Relaxed structures: P63/mmc Mg(0001) on P63mc CdS(0001)A

7 cells of Mg(0001) on 4 of CdS(0001)A, with [1-540] along [11-20]; the film is strained by −0.2% and −0.2% in the plane and +0.2% along its normal. The learned potential PET-MAD placed the film on the substrate, for up to three pairs of terminations. DFT then relaxed up to 6 Å on each side of the interface, with the rest of the substrate held and the rest of the film rigid, and the same atoms of each slab alone.

The interface (Cd28Mg35S28), relaxed in r2SCAN+rVV10:
91
Lattice="8.2985 0 0 -4.1492 7.1867 0 0 0 48" pbc="T T F"
S 2.058 1.144 6.762
S -0.062 4.819 6.764
S 4.183 4.824 6.766
Cd 0.375 2.621 7.746
Cd 3.745 2.622 7.742
Cd 2.059 5.546 7.741
Cd -2.087 5.992 7.723
S -0.014 2.397 10.236
S 4.146 2.396 10.234
S 2.067 5.999 10.232
S -2.083 5.993 10.287
Cd 2.066 1.191 11.069
Cd 6.214 1.201 11.069
Cd -0.017 4.802 11.069
Cd 4.15 4.799 11.068
S 2.075 1.198 13.61
S 6.224 1.198 13.61
S 0 4.791 13.61
S 4.149 4.791 13.61
Cd 0 2.396 14.45
Cd 4.149 2.396 14.45
Cd -2.075 5.989 14.45
Cd 2.075 5.989 14.45
S 0 2.396 16.99
S 4.149 2.396 16.99
S -2.075 5.989 16.99
S 2.075 5.989 16.99
Cd 2.075 1.198 17.83
Cd 6.224 1.198 17.83
Cd 0 4.791 17.83
Cd 4.149 4.791 17.83
S 2.075 1.198 20.371
S 6.224 1.198 20.371
S 0 4.791 20.371
S 4.149 4.791 20.371
Cd 0 2.396 21.21
Cd 4.149 2.396 21.21
Cd -2.075 5.989 21.21
Cd 2.075 5.989 21.21
S 0 2.396 23.751
S 4.149 2.396 23.751
S -2.075 5.989 23.751
S 2.075 5.989 23.751
Cd 2.097 1.185 24.566
Cd 6.2 1.187 24.551
Cd -0.002 4.819 24.562
Cd 4.143 4.791 24.646
S 2.271 1.09 27.085
S 6.291 1.21 27.07
S 0.038 4.907 27.084
S 4.071 4.743 27.225
Cd 0.178 2.423 27.415
Cd -2.067 5.925 28.19
Cd 4.288 2.259 28.288
Cd 1.991 6.141 28.294
Mg 3.99 4.751 29.862
S 0.304 2.488 30.006
Mg 4.876 0.422 30.8
Mg 2.589 2.091 30.805
Mg 6.297 3.11 30.825
Mg 0.841 4.711 30.815
Mg 7.796 0.341 30.882
Mg -1.944 6.165 31.075
Mg 3.932 3.641 33.154
Mg 3.291 0.569 33.474
Mg 6.268 1.518 33.45
Mg 0.934 2.587 33.48
Mg -1.362 4.601 33.511
Mg 1.576 5.682 33.528
Mg -3.737 6.664 33.567
Mg 5.07 0.155 36.038
Mg -0.264 1.182 36.038
Mg 2.699 2.209 36.038
Mg 5.663 3.236 36.038
Mg 0.329 4.262 36.038
Mg 3.292 5.289 36.038
Mg -2.042 6.316 36.038
Mg 3.292 0.495 38.637
Mg 6.256 1.522 38.637
Mg 0.921 2.549 38.637
Mg 3.885 3.575 38.637
Mg -1.45 4.602 38.637
Mg 1.514 5.629 38.637
Mg -3.821 6.655 38.637
Mg 5.071 0.155 41.257
Mg -0.264 1.181 41.257
Mg 2.7 2.208 41.257
Mg 5.663 3.235 41.257
Mg 0.329 4.261 41.257
Mg 3.292 5.288 41.257
Mg -2.042 6.315 41.257

The strained slab of P63/mmc Mg(0001) alone (Mg35), relaxed in r2SCAN+rVV10:
35
Lattice="8.2985 0 0 -4.1492 7.1867 0 0 0 24" pbc="T T F"
Mg 5.171 0.197 6.745
Mg -0.164 1.224 6.745
Mg 2.8 2.25 6.746
Mg 5.763 3.277 6.746
Mg 0.429 4.304 6.746
Mg 3.393 5.33 6.746
Mg -1.942 6.357 6.746
Mg 3.417 0.529 9.411
Mg 6.38 1.555 9.41
Mg 1.045 2.582 9.411
Mg 4.009 3.609 9.411
Mg -1.326 4.636 9.411
Mg 1.638 5.662 9.411
Mg -3.696 6.689 9.411
Mg 5.181 0.186 11.997
Mg -0.154 1.213 11.997
Mg 2.81 2.24 11.997
Mg 5.774 3.266 11.997
Mg 0.439 4.293 11.997
Mg 3.403 5.32 11.997
Mg -1.932 6.346 11.997
Mg 3.403 0.526 14.596
Mg 6.367 1.553 14.596
Mg 1.032 2.579 14.596
Mg 3.996 3.606 14.596
Mg -1.339 4.633 14.596
Mg 1.625 5.659 14.596
Mg -3.71 6.686 14.596
Mg 5.181 0.186 17.216
Mg -0.154 1.212 17.216
Mg 2.81 2.239 17.216
Mg 5.774 3.266 17.216
Mg 0.439 4.292 17.216
Mg 3.403 5.319 17.216
Mg -1.932 6.346 17.216
